Relaxed structures from a DFT study of Ru substituting for Ni at the Σ9 (221)[1-10] symmetric tilt grain boundary in CsCl-type NiAl

They can include metastable forms and reference structures, such as a clean host or a free molecule. Learned potentials proposed many of the starting structures, and made any amorphous part.

A periodic cell (Al84Ni83Ru), relaxed in r2SCAN with the first 21 atoms held:
168
Lattice="6.075 6.075 0 -6.075 6.075 0 0 0 27.7289" pbc="T T T"
Al -4.05 4.291 0.31
Al 0 4.291 0.31
Al 4.05 4.291 0.31
Ni 0 2.107 1.282
Ni -4.05 6.519 1.345
Ni 0 6.519 1.345
Ni 4.05 6.519 1.345
Ni -2.025 8.182 1.282
Ni 2.025 8.182 1.282
Ni -2.025 4.365 26.165
Ni 2.025 4.366 26.165
Ni 0 10.44 26.165
Ni -4.05 5.968 26.339
Ni 0 5.968 26.339
Ni 4.05 5.968 26.339
Al -2.025 2.268 27.45
Al 2.025 2.268 27.45
Al 0 8.343 27.45
Al 0 0.327 27.491
Al -2.025 6.402 27.491
Al 2.025 6.402 27.491
Al -2.026 5.573 2.28
Al 2.024 5.572 2.279
Al -0.001 11.647 2.28
Al -2.026 2.726 2.747
Al 2.024 2.726 2.747
Ni -4.053 4.195 2.738
Ni -0.003 4.195 2.738
Ni 4.048 4.194 2.738
Al -0.001 8.801 2.747
Ni -0.002 1.573 3.658
Ni -2.026 7.648 3.658
Ni 2.023 7.647 3.656
Al -4.051 6.246 4.006
Al -0.001 6.245 4.007
Al 4.049 6.245 4.007
Ni -2.027 4.792 4.531
Ni 2.023 4.79 4.529
Ni -0.001 10.867 4.531
Al -0.002 3.502 5.037
Al -2.026 9.577 5.037
Al 2.024 9.576 5.036
Ni -2.027 2.145 5.44
Ni 2.023 2.145 5.442
Ni -0.002 8.219 5.44
Al -0.001 0.782 5.955
Al -2.026 6.857 5.955
Al 2.024 6.856 5.952
Ni -4.051 5.519 6.406
Ni -0.002 5.52 6.41
Ni 4.05 5.519 6.411
Al -2.027 4.162 6.912
Al 2.023 4.165 6.911
Al -0.001 10.237 6.912
Ni 0 2.809 7.398
Ni -2.03 8.884 7.398
Ni 2.023 8.879 7.395
Al -4.052 7.542 7.844
Al -0.004 7.544 7.842
Al 4.049 7.544 7.842
Ni 0 0.109 8.363
Ni -2.029 6.184 8.363
Ni 2.023 6.189 8.361
Al -4.052 4.833 8.781
Al -0.003 4.84 8.788
Al 4.048 4.84 8.789
Ni -2.025 3.519 9.302
Ni 2.023 3.517 9.296
Ni -0.003 9.594 9.302
Al -0.001 2.097 9.77
Al -2.029 8.172 9.77
Al 2.022 8.176 9.772
Ni -4.052 6.805 10.174
Ni -0.001 6.825 10.169
Ni 4.046 6.825 10.169
Al -2.025 5.551 10.89
Al 2.023 5.552 10.877
Al -0.005 11.626 10.89
Ni -4.051 4.089 11.083
Ni 0.007 4.081 11.082
Ni 4.041 4.081 11.083
Al -2.027 2.789 11.644
Al 2.023 2.77 11.642
Al -0.002 8.864 11.643
Ni -0.009 1.674 12.274
Ni -2.02 7.749 12.273
Ni 2.023 7.75 12.293
Ni -0.012 6.133 12.474
Ni 4.059 6.133 12.474
Ni -4.052 6.157 12.486
Al 0.003 3.777 13.568
Al 2.023 5.721 13.615
Al 2.022 9.841 13.551
Al -2.033 9.852 13.568
Al -2.032 5.737 13.658
Al 0.002 11.812 13.658
Al -4.053 7.847 14.184
Al 0.008 7.81 14.151
Al 4.036 7.81 14.152
Ni -1.96 3.882 15.11
Ni 2.023 3.965 15.142
Ni -0.07 9.957 15.109
Ni -0.004 5.603 15.22
Ni 4.048 5.603 15.22
Ru -4.053 5.581 15.311
Al 2.023 6.567 16.137
Al -0.034 0.583 16.152
Al -1.996 6.658 16.151
Al -0.018 3.37 16.643
Ni 0.013 7.945 16.598
Ni 4.035 7.944 16.598
Ni -4.051 8.036 16.643
Al -2.011 9.445 16.643
Al 2.023 9.385 16.611
Ni 2.023 4.5 17.518
Ni -2.07 4.551 17.463
Ni 0.042 10.626 17.463
Al -0.004 5.914 17.878
Al 4.05 5.914 17.878
Al -4.052 5.963 17.907
Ni -0.017 1.319 18.414
Ni -2.012 7.393 18.413
Ni 2.023 7.361 18.388
Al -2.042 2.606 18.881
Al 2.023 2.597 18.938
Al 0.013 8.68 18.882
Ni -0.022 3.946 19.294
Ni -2.004 10.02 19.293
Ni 2.024 10.028 19.314
Al -2.029 5.306 19.807
Al 2.023 5.292 19.819
Al 0 11.381 19.807
Ni -4.051 6.641 20.292
Ni 0 6.644 20.267
Ni 4.048 6.645 20.266
Al -0.005 1.925 20.785
Al -2.024 8 20.784
Al 2.023 7.993 20.769
Ni -2.027 3.273 21.255
Ni 2.023 3.267 21.298
Ni -0.002 9.348 21.255
Al -4.052 4.606 21.707
Al -0.004 4.609 21.7
Al 4.05 4.609 21.7
Ni -2.029 5.961 22.223
Ni 2.022 5.96 22.222
Ni -0.001 12.036 22.223
Al -0.002 7.314 22.649
Al 4.048 7.314 22.649
Al -4.052 7.309 22.664
Ni -0.001 2.553 23.172
Ni -2.028 8.628 23.172
Ni 2.023 8.627 23.161
Al -2.026 3.966 23.64
Al -0.002 10.041 23.64
Al 2.024 3.972 23.653
Ni -4.052 5.319 24.025
Ni -0.004 5.329 24.018
Ni 4.051 5.33 24.018
Al 0 0.505 24.747
Al -2.027 6.58 24.747
Al 2.024 6.582 24.746
Ni -4.052 8.048 24.965
Ni -0.004 8.045 24.957
Ni 4.05 8.045 24.957
Al -0.001 3.285 25.507
Al -2.025 9.361 25.507
Al 2.025 9.354 25.505

A periodic cell (Al84Ni83Ru), relaxed in r2SCAN with the first 21 atoms held:
168
Lattice="6.075 6.075 0 -6.075 6.075 0 0 0 27.7289" pbc="T T T"
Al -4.05 4.291 0.31
Al 0 4.291 0.31
Al 4.05 4.291 0.31
Ni 0 2.107 1.282
Ni -4.05 6.519 1.345
Ni 0 6.519 1.345
Ni 4.05 6.519 1.345
Ni -2.025 8.182 1.282
Ni 2.025 8.182 1.282
Ni -2.025 4.365 26.165
Ni 2.025 4.366 26.165
Ni 0 10.44 26.165
Ni -4.05 5.968 26.339
Ni 0 5.968 26.339
Ni 4.05 5.968 26.339
Al -2.025 2.268 27.45
Al 2.025 2.268 27.45
Al 0 8.343 27.45
Al 0 0.327 27.491
Al -2.025 6.402 27.491
Al 2.025 6.402 27.491
Al -2.024 5.592 2.283
Al 2.025 5.586 2.286
Al -0.002 11.667 2.283
Al -2.027 2.74 2.741
Al 2.024 2.74 2.745
Ni -4.052 4.209 2.733
Ni -0.004 4.207 2.741
Ni 4.048 4.206 2.741
Al 0 8.815 2.741
Ni -0.005 1.599 3.664
Ni -2.023 7.674 3.664
Ni 2.024 7.665 3.657
Al -4.051 6.27 4
Al -0.001 6.265 4.011
Al 4.05 6.265 4.011
Ni -2.026 4.816 4.528
Ni 2.023 4.82 4.542
Ni -0.002 10.892 4.529
Al 0 3.53 5.044
Al -2.028 9.605 5.045
Al 2.024 9.601 5.026
Ni -2.027 2.173 5.441
Ni 2.023 2.169 5.446
Ni -0.001 8.248 5.441
Al -0.003 0.811 5.958
Al -2.024 6.886 5.958
Al 2.024 6.885 5.952
Ni -4.051 5.545 6.382
Ni 0.002 5.552 6.42
Ni 4.047 5.552 6.421
Al -2.022 4.2 6.906
Al 2.024 4.193 6.924
Al -0.006 10.275 6.907
Ni 0.001 2.842 7.407
Ni -2.029 8.918 7.407
Ni 2.023 8.919 7.375
Al -4.051 7.565 7.84
Al 0 7.585 7.849
Al 4.046 7.585 7.849
Ni -0.027 0.149 8.371
Ni -2.001 6.223 8.37
Ni 2.024 6.238 8.356
Al -4.052 4.877 8.753
Al 0.015 4.884 8.804
Al 4.031 4.884 8.805
Ni 2.024 3.532 9.314
Ni -2.009 3.574 9.287
Ni -0.018 9.649 9.288
Al 2.023 8.26 9.742
Al 0 2.129 9.777
Al -2.028 8.203 9.776
Ni -4.052 6.823 10.158
Ni 0.023 6.892 10.207
Ni 4.025 6.894 10.208
Al -2.003 5.603 10.876
Al 2.024 5.551 10.86
Al -0.024 11.678 10.877
Ni 0.021 4.098 11.095
Ni 4.03 4.097 11.095
Ni -4.05 4.207 11.059
Al -2.002 2.891 11.644
Al -0.023 8.963 11.643
Al 2.025 2.777 11.659
Ru 2.026 7.75 12.224
Ni -0.027 1.696 12.3
Ni -1.998 7.771 12.3
Ni -0.046 6.092 12.503
Ni 4.097 6.091 12.503
Ni -4.049 6.211 12.48
Al -0.015 3.773 13.613
Al -2.045 5.739 13.647
Al 2.025 5.69 13.639
Al -2.009 9.848 13.612
Al 2.025 9.873 13.585
Al 0.021 11.815 13.647
Al 0.052 7.854 14.146
Al 3.997 7.854 14.146
Al -4.052 7.851 14.193
Ni 2.026 3.949 15.165
Ni -2.022 3.963 15.17
Ni -4.05 5.618 15.218
Ni -0.003 5.622 15.223
Ni 4.053 5.621 15.224
Ni -0.001 10.038 15.169
Al 2.026 6.562 16.149
Al 0 0.488 16.158
Al -2.024 6.563 16.158
Al 0.002 3.334 16.63
Ni -4.048 7.937 16.613
Ni 0.003 7.94 16.598
Ni 4.05 7.94 16.598
Al -2.025 9.409 16.63
Al 2.026 9.408 16.625
Ni -2.025 4.486 17.536
Ni 2.026 4.488 17.538
Ni 0.003 10.561 17.536
Al -4.05 5.888 17.885
Al 0 5.889 17.88
Al 4.05 5.889 17.88
Ni -0.002 1.267 18.404
Ni -2.022 7.343 18.404
Ni 2.025 7.334 18.405
Al -2.025 2.551 18.905
Al 2.026 2.554 18.912
Al 0.002 8.626 18.905
Ni 0.001 3.91 19.314
Ni -2.023 9.985 19.314
Ni 2.027 9.982 19.308
Al -2.025 5.272 19.827
Al 2.025 5.27 19.828
Al 0.001 11.347 19.827
Ni -4.049 6.609 20.287
Ni 0.001 6.609 20.282
Ni 4.051 6.609 20.283
Al 0 1.889 20.784
Al -2.025 7.965 20.785
Al 2.025 7.965 20.784
Ni -2.024 3.243 21.267
Ni 2.025 3.243 21.272
Ni -0.001 9.318 21.267
Al -4.05 4.58 21.71
Al -0.001 4.581 21.712
Al 4.05 4.581 21.712
Ni -2.027 5.938 22.233
Ni 2.023 5.938 22.231
Ni -0.001 12.013 22.233
Al -4.051 7.288 22.662
Al -0.001 7.289 22.66
Al 4.049 7.289 22.66
Ni -0.001 2.531 23.173
Ni -2.027 8.606 23.173
Ni 2.024 8.605 23.173
Al -2.026 3.947 23.646
Al 2.024 3.948 23.648
Al 0 10.022 23.646
Ni -4.051 5.301 24.028
Ni -0.001 5.302 24.028
Ni 4.05 5.302 24.028
Al 0 0.492 24.748
Al -2.026 6.567 24.747
Al 2.024 6.567 24.747
Ni -4.052 8.036 24.964
Ni -0.003 8.035 24.964
Ni 4.049 8.035 24.964
Al 0 3.268 25.514
Al -2.025 9.343 25.514
Al 2.025 9.342 25.514

A periodic cell (Al84Ni83Ru), relaxed in r2SCAN with the first 21 atoms held:
168
Lattice="6.075 6.075 0 -6.075 6.075 0 0 0 27.7289" pbc="T T T"
Al -4.05 4.291 0.31
Al 0 4.291 0.31
Al 4.05 4.291 0.31
Ni 0 2.107 1.282
Ni -4.05 6.519 1.345
Ni 0 6.519 1.345
Ni 4.05 6.519 1.345
Ni -2.025 8.182 1.282
Ni 2.025 8.182 1.282
Ni -2.025 4.365 26.165
Ni 2.025 4.366 26.165
Ni 0 10.44 26.165
Ni -4.05 5.968 26.339
Ni 0 5.968 26.339
Ni 4.05 5.968 26.339
Al -2.025 2.268 27.45
Al 2.025 2.268 27.45
Al 0 8.343 27.45
Al 0 0.327 27.491
Al -2.025 6.402 27.491
Al 2.025 6.402 27.491
Al -2.025 5.59 2.281
Al 2.025 5.59 2.281
Al 0 11.665 2.281
Al -2.025 2.743 2.737
Al 2.024 2.743 2.737
Ni -4.052 4.209 2.735
Ni -0.002 4.21 2.735
Ni 4.048 4.209 2.735
Al -0.001 8.817 2.737
Ni 0 1.599 3.657
Ni -2.026 7.674 3.657
Ni 2.025 7.674 3.657
Al -4.05 6.271 3.999
Al 0 6.271 4.001
Al 4.05 6.271 3.999
Ni -2.026 4.823 4.528
Ni 2.024 4.823 4.529
Ni -0.001 10.897 4.528
Al 0 3.535 5.033
Al -2.025 9.609 5.033
Al 2.025 9.609 5.033
Ni -2.024 2.179 5.429
Ni 2.024 2.179 5.429
Ni 0 8.255 5.429
Al 0 0.818 5.947
Al -2.025 6.894 5.947
Al 2.026 6.894 5.947
Ni -4.049 5.558 6.4
Ni 0.001 5.559 6.404
Ni 4.051 5.558 6.4
Al -2.024 4.204 6.904
Al 2.025 4.204 6.904
Al 0 10.278 6.905
Ni 0 2.85 7.389
Ni -2.027 8.925 7.389
Ni 2.027 8.926 7.389
Al -4.05 7.59 7.828
Al 0.001 7.594 7.827
Al 4.051 7.59 7.828
Ni 0.001 0.159 8.352
Ni -2.022 6.236 8.351
Ni 2.024 6.236 8.351
Al -4.048 4.885 8.774
Al 0.001 4.885 8.777
Al 4.049 4.885 8.774
Ni -2.023 3.57 9.288
Ni 2.026 3.57 9.288
Ni 0.001 9.649 9.293
Al 0.001 2.151 9.765
Al -2.023 8.232 9.767
Al 2.025 8.232 9.767
Ni -4.044 6.873 10.141
Ni 0.001 6.878 10.138
Ni 4.045 6.873 10.141
Al -2.02 5.615 10.868
Al 2.022 5.615 10.868
Al 0.001 11.695 10.864
Ni 0.002 4.143 11.075
Ni -4.047 4.154 11.078
Ni 4.051 4.154 11.079
Al -2.024 2.836 11.623
Al 2.027 2.837 11.624
Al 0.001 8.918 11.624
Ni 0.002 1.757 12.293
Ni -2.019 7.832 12.294
Ni 2.022 7.832 12.294
Ni 0.002 6.219 12.448
Ni -4.041 6.23 12.453
Ni 4.045 6.23 12.453
Al 0.002 3.846 13.559
Al -2.017 5.793 13.613
Al 2.021 5.793 13.613
Al -2.031 9.936 13.557
Al 2.035 9.937 13.557
Al 0.002 11.883 13.599
Al 0.002 7.895 14.137
Al -4.044 7.911 14.156
Al 4.047 7.911 14.156
Ni -2.021 4.009 15.135
Ni 2.025 4.009 15.136
Ni 0.002 10.133 15.126
Ni 0.002 5.632 15.189
Ni -4.036 5.689 15.175
Ni 4.039 5.689 15.174
Al 0.002 0.495 16.137
Al -2.019 6.59 16.152
Al 2.023 6.589 16.153
Al 0.002 3.358 16.59
Ni -4.062 7.969 16.596
Ru 0.003 8.02 16.625
Ni 4.068 7.969 16.596
Al -2.059 9.47 16.559
Al 2.064 9.469 16.558
Ni -2.022 4.479 17.536
Ni 2.026 4.479 17.537
Ni 0.003 10.595 17.561
Al -4.039 5.901 17.868
Al 0.001 5.875 17.89
Al 4.042 5.9 17.868
Ni 0.002 1.213 18.401
Ni -2.039 7.316 18.446
Ni 2.042 7.314 18.447
Al -2.017 2.543 18.909
Al 2.019 2.544 18.909
Al 0.001 8.64 18.983
Ni 0.002 3.891 19.301
Ni -2.034 9.986 19.306
Ni 2.038 9.986 19.305
Al -2.015 5.258 19.834
Al 2.016 5.258 19.835
Al 0.001 11.342 19.851
Ni -4.03 6.601 20.276
Ni 0.001 6.605 20.321
Ni 4.033 6.601 20.277
Al 0 1.877 20.782
Al -2.028 7.968 20.802
Al 2.028 7.968 20.802
Ni -2.02 3.237 21.271
Ni 2.019 3.238 21.272
Ni -0.001 9.321 21.306
Al -4.046 4.576 21.716
Al -0.001 4.566 21.715
Al 4.044 4.577 21.717
Ni -2.022 5.933 22.237
Ni 2.017 5.932 22.238
Ni -0.002 12.007 22.24
Al -4.05 7.281 22.662
Al -0.001 7.284 22.681
Al 4.048 7.281 22.662
Ni -0.002 2.518 23.174
Ni -2.027 8.602 23.183
Ni 2.024 8.602 23.182
Al -2.025 3.939 23.648
Al 2.022 3.939 23.649
Al -0.001 10.023 23.661
Ni -4.045 5.295 24.035
Ni -0.002 5.288 24.033
Ni 4.041 5.295 24.035
Al -0.001 0.488 24.748
Al -2.023 6.564 24.75
Al 2.021 6.564 24.75
Ni -4.05 8.031 24.966
Ni -0.002 8.037 24.975
Ni 4.047 8.031 24.966
Al 0 3.26 25.517
Al -2.027 9.339 25.52
Al 2.026 9.339 25.52

A periodic cell (Al84Ni83Ru), relaxed in r2SCAN with the first 21 atoms held:
168
Lattice="6.075 6.075 0 -6.075 6.075 0 0 0 27.7289" pbc="T T T"
Al -4.05 4.291 0.31
Al 0 4.291 0.31
Al 4.05 4.291 0.31
Ni 0 2.107 1.282
Ni -4.05 6.519 1.345
Ni 0 6.519 1.345
Ni 4.05 6.519 1.345
Ni -2.025 8.182 1.282
Ni 2.025 8.182 1.282
Ni -2.025 4.365 26.165
Ni 2.025 4.366 26.165
Ni 0 10.44 26.165
Ni -4.05 5.968 26.339
Ni 0 5.968 26.339
Ni 4.05 5.968 26.339
Al -2.025 2.268 27.45
Al 2.025 2.268 27.45
Al 0 8.343 27.45
Al 0 0.327 27.491
Al -2.025 6.402 27.491
Al 2.025 6.402 27.491
Al -2.024 5.58 2.278
Al 2.025 5.574 2.28
Al -0.002 11.655 2.278
Al -2.028 2.733 2.74
Al 2.024 2.732 2.745
Ni -4.052 4.203 2.729
Ni -0.004 4.198 2.738
Ni 4.049 4.199 2.738
Al 0.001 8.808 2.74
Ni -0.008 1.583 3.655
Ni -2.019 7.659 3.655
Ni 2.023 7.652 3.653
Al -4.051 6.26 3.993
Al 0 6.252 4.004
Al 4.047 6.252 4.004
Ni -2.025 4.804 4.524
Ni 2.022 4.798 4.532
Ni -0.004 10.879 4.524
Al -0.001 3.513 5.04
Al -2.028 9.588 5.04
Al 2.024 9.591 5.017
Ni -2.031 2.161 5.429
Ni 2.023 2.157 5.43
Ni 0.002 8.236 5.429
Al -0.006 0.799 5.947
Al -2.022 6.874 5.947
Al 2.023 6.865 5.945
Ni -4.051 5.54 6.38
Ni 0.006 5.535 6.412
Ni 4.042 5.537 6.412
Al -2.022 4.185 6.897
Al 2.023 4.171 6.917
Al -0.007 10.26 6.897
Ni -0.016 2.822 7.409
Ni -2.014 8.897 7.409
Ni 2.023 8.901 7.359
Al -4.052 7.562 7.821
Al 0.006 7.564 7.83
Al 4.04 7.564 7.83
Ni -0.017 0.136 8.354
Ni -2.011 6.21 8.354
Ni 2.023 6.208 8.36
Al -4.052 4.859 8.724
Al 0.011 4.852 8.79
Al 4.034 4.852 8.79
Ni -2.007 3.536 9.273
Ni 2.023 3.495 9.316
Ni -0.022 9.612 9.273
Al -0.01 2.124 9.787
Al -2.019 8.199 9.786
Al 2.022 8.206 9.767
Ni -4.052 6.833 10.125
Ni 0.013 6.845 10.148
Ni 4.033 6.846 10.147
Al -1.969 5.617 10.883
Al 2.023 5.583 10.889
Al -0.059 11.692 10.883
Ni 0.024 4.116 11.104
Ni 4.025 4.116 11.103
Ru -4.051 4.213 11.107
Al -2.03 2.818 11.645
Al 0.001 8.893 11.644
Al 2.023 2.78 11.656
Ni -0.026 1.746 12.343
Ni -2.002 7.821 12.343
Ni 2.024 7.772 12.305
Ni -0.007 6.194 12.481
Ni 4.055 6.194 12.481
Ni -4.05 6.314 12.492
Al 0.001 3.839 13.6
Al -2.042 5.751 13.628
Al 2.024 5.773 13.642
Al -2.029 9.914 13.6
Al 2.024 9.869 13.637
Al 0.015 11.826 13.628
Al -4.053 7.908 14.221
Al -0.018 7.876 14.184
Al 4.064 7.876 14.184
Ni -2.027 3.987 15.168
Ni 2.024 4.007 15.172
Ni -4.051 5.655 15.228
Ni -0.007 5.655 15.226
Ni 4.055 5.655 15.226
Ni -0.001 10.063 15.167
Al 0.001 0.51 16.159
Al -2.029 6.585 16.158
Al 2.024 6.577 16.164
Al 0.003 3.359 16.624
Ni -4.05 7.968 16.632
Ni -0.001 7.964 16.614
Ni 4.051 7.964 16.614
Al -2.029 9.434 16.625
Al 2.024 9.431 16.626
Ni -2.024 4.503 17.539
Ni -0.002 10.578 17.539
Ni 2.024 4.503 17.553
Al -4.051 5.905 17.886
Al -0.003 5.906 17.884
Al 4.051 5.906 17.884
Ni 0.001 1.281 18.413
Ni -2.028 7.355 18.413
Ni 2.024 7.354 18.41
Al -2.025 2.57 18.914
Al 2.024 2.569 18.925
Al -0.002 8.645 18.914
Ni 0 3.926 19.318
Ni -2.026 10.001 19.318
Ni 2.025 9.998 19.314
Al -2.027 5.285 19.831
Al 2.024 5.288 19.837
Al 0 11.36 19.831
Ni -4.051 6.62 20.29
Ni -0.002 6.624 20.286
Ni 4.051 6.624 20.286
Al -0.001 1.903 20.79
Al -2.027 7.977 20.79
Al 2.024 7.978 20.788
Ni -2.025 3.255 21.273
Ni 2.024 3.257 21.278
Ni -0.003 9.33 21.273
Al -4.052 4.589 21.714
Al -0.002 4.592 21.715
Al 4.049 4.593 21.715
Ni -2.029 5.947 22.235
Ni 2.022 5.949 22.238
Ni -0.001 12.022 22.236
Al -4.052 7.297 22.665
Al -0.003 7.298 22.663
Al 4.049 7.298 22.663
Ni -0.001 2.539 23.177
Ni -2.027 8.614 23.177
Ni 2.023 8.612 23.176
Al -2.026 3.954 23.649
Al -0.001 10.029 23.649
Al 2.024 3.955 23.651
Ni -4.052 5.307 24.03
Ni -0.003 5.309 24.03
Ni 4.049 5.309 24.03
Al -0.001 0.497 24.749
Al -2.027 6.572 24.749
Al 2.024 6.572 24.75
Ni -4.052 8.039 24.967
Ni -0.003 8.039 24.966
Ni 4.048 8.039 24.966
Al 0 3.272 25.515
Al -2.026 9.347 25.515
Al 2.024 9.346 25.515

A periodic cell (Al84Ni83Ru), relaxed in r2SCAN with the first 21 atoms held:
168
Lattice="6.075 6.075 0 -6.075 6.075 0 0 0 27.7289" pbc="T T T"
Al -4.05 4.291 0.31
Al 0 4.291 0.31
Al 4.05 4.291 0.31
Ni 0 2.107 1.282
Ni -4.05 6.519 1.345
Ni 0 6.519 1.345
Ni 4.05 6.519 1.345
Ni -2.025 8.182 1.282
Ni 2.025 8.182 1.282
Ni -2.025 4.365 26.165
Ni 2.025 4.366 26.165
Ni 0 10.44 26.165
Ni -4.05 5.968 26.339
Ni 0 5.968 26.339
Ni 4.05 5.968 26.339
Al -2.025 2.268 27.45
Al 2.025 2.268 27.45
Al 0 8.343 27.45
Al 0 0.327 27.491
Al -2.025 6.402 27.491
Al 2.025 6.402 27.491
Al -2.025 5.592 2.281
Al 2.024 5.591 2.281
Al 0 11.666 2.281
Al -2.027 2.744 2.737
Al 2.024 2.744 2.737
Ni -4.053 4.21 2.734
Ni -0.003 4.21 2.736
Ni 4.048 4.21 2.734
Al -0.001 8.819 2.737
Ni -0.001 1.601 3.656
Ni -2.025 7.675 3.658
Ni 2.022 7.675 3.657
Al -4.051 6.272 3.999
Al -0.001 6.272 4.002
Al 4.049 6.272 3.999
Ni -2.027 4.824 4.529
Ni 2.024 4.823 4.529
Ni -0.002 10.898 4.527
Al -0.001 3.536 5.034
Al -2.025 9.61 5.032
Al 2.023 9.61 5.032
Ni -2.027 2.181 5.425
Ni 2.023 2.181 5.426
Ni -0.002 8.254 5.434
Al -0.001 0.821 5.946
Al -2.027 6.894 5.947
Al 2.024 6.894 5.947
Ni -4.052 5.558 6.4
Ni -0.001 5.559 6.406
Ni 4.05 5.558 6.4
Al -2.027 4.205 6.904
Al 2.024 4.205 6.904
Al -0.002 10.279 6.905
Ni -0.002 2.857 7.391
Ni -2.027 8.925 7.387
Ni 2.022 8.925 7.387
Al -4.053 7.593 7.825
Al -0.002 7.592 7.833
Al 4.048 7.593 7.824
Ni -0.002 0.16 8.348
Ni -2.025 6.238 8.352
Ni 2.022 6.238 8.352
Al -4.051 4.885 8.772
Al -0.002 4.892 8.786
Al 4.047 4.885 8.772
Ni -2.026 3.571 9.288
Ni 2.023 3.571 9.288
Ni -0.002 9.648 9.297
Al -0.002 2.155 9.759
Al -2.027 8.234 9.763
Al 2.022 8.234 9.762
Ni -4.051 6.872 10.137
Ni 4.046 6.872 10.136
Ni -0.002 6.89 10.157
Al -2.021 5.61 10.865
Al 2.017 5.61 10.865
Al -0.002 11.695 10.85
Ni -0.001 4.135 11.086
Ni -4.046 4.152 11.078
Ni 4.044 4.153 11.078
Al -2.033 2.833 11.625
Al 2.03 2.834 11.625
Al -0.002 8.941 11.653
Ni -0.001 1.755 12.277
Ni -2.017 7.811 12.257
Ni 2.014 7.811 12.257
Ni -4.035 6.234 12.444
Ni 4.033 6.234 12.444
Ni -0.001 6.204 12.464
Al -0.002 3.837 13.569
Al -2.022 5.783 13.619
Al 2.02 5.783 13.619
Al -2.024 9.914 13.566
Al 2.022 9.914 13.566
Al -0.001 11.9 13.574
Al -0.002 7.848 14.163
Al -4.05 7.908 14.158
Al 4.047 7.907 14.158
Ni -4.003 5.711 15.149
Ni 3.999 5.711 15.149
Ru -0.001 10.08 15.149
Ni -2.025 3.994 15.151
Ni 2.022 3.994 15.15
Ni -0.002 5.638 15.207
Al -0.001 0.435 16.153
Al -2.022 6.563 16.164
Al 2.019 6.562 16.164
Al -0.001 3.334 16.603
Ni -4.063 7.949 16.607
Ni 0 7.934 16.636
Ni 4.063 7.948 16.606
Al -2.049 9.411 16.643
Al 2.047 9.411 16.644
Ni -2.016 4.479 17.541
Ni 2.014 4.479 17.542
Ni -0.001 10.526 17.631
Al -4.054 5.878 17.875
Al -0.002 5.879 17.89
Al 4.051 5.878 17.875
Ni -0.001 1.25 18.402
Ni -2.032 7.315 18.421
Ni 2.028 7.315 18.421
Al -2.029 2.54 18.91
Al 2.025 2.541 18.91
Al -0.002 8.591 18.948
Ni -0.001 3.896 19.31
Ni -2.027 9.973 19.325
Ni 2.026 9.974 19.325
Al -2.027 5.258 19.836
Al 2.023 5.258 19.836
Al -0.002 11.343 19.863
Ni -4.049 6.601 20.286
Ni -0.001 6.585 20.309
Ni 4.047 6.601 20.286
Al -0.002 1.881 20.786
Al -2.027 7.953 20.797
Al 2.023 7.953 20.797
Ni -2.031 3.234 21.267
Ni 2.027 3.234 21.267
Ni -0.002 9.307 21.296
Al -4.051 4.573 21.722
Al -0.002 4.562 21.72
Al 4.046 4.573 21.722
Ni -2.025 5.927 22.24
Ni 2.019 5.927 22.241
Ni -0.003 12.01 22.244
Al -4.05 7.281 22.666
Al -0.002 7.275 22.676
Al 4.045 7.281 22.665
Ni -0.002 2.519 23.176
Ni -2.025 8.597 23.183
Ni 2.02 8.597 23.182
Al -2.028 3.936 23.649
Al 2.024 3.936 23.649
Al -0.002 10.018 23.656
Ni -4.049 5.294 24.035
Ni -0.002 5.282 24.038
Ni 4.045 5.294 24.035
Al -2.024 6.561 24.75
Al 2.021 6.561 24.75
Al -0.001 0.487 24.75
Ni -4.05 8.03 24.969
Ni -0.003 8.034 24.971
Ni 4.046 8.03 24.969
Al 0 3.257 25.52
Al -2.026 9.337 25.52
Al 2.025 9.336 25.52
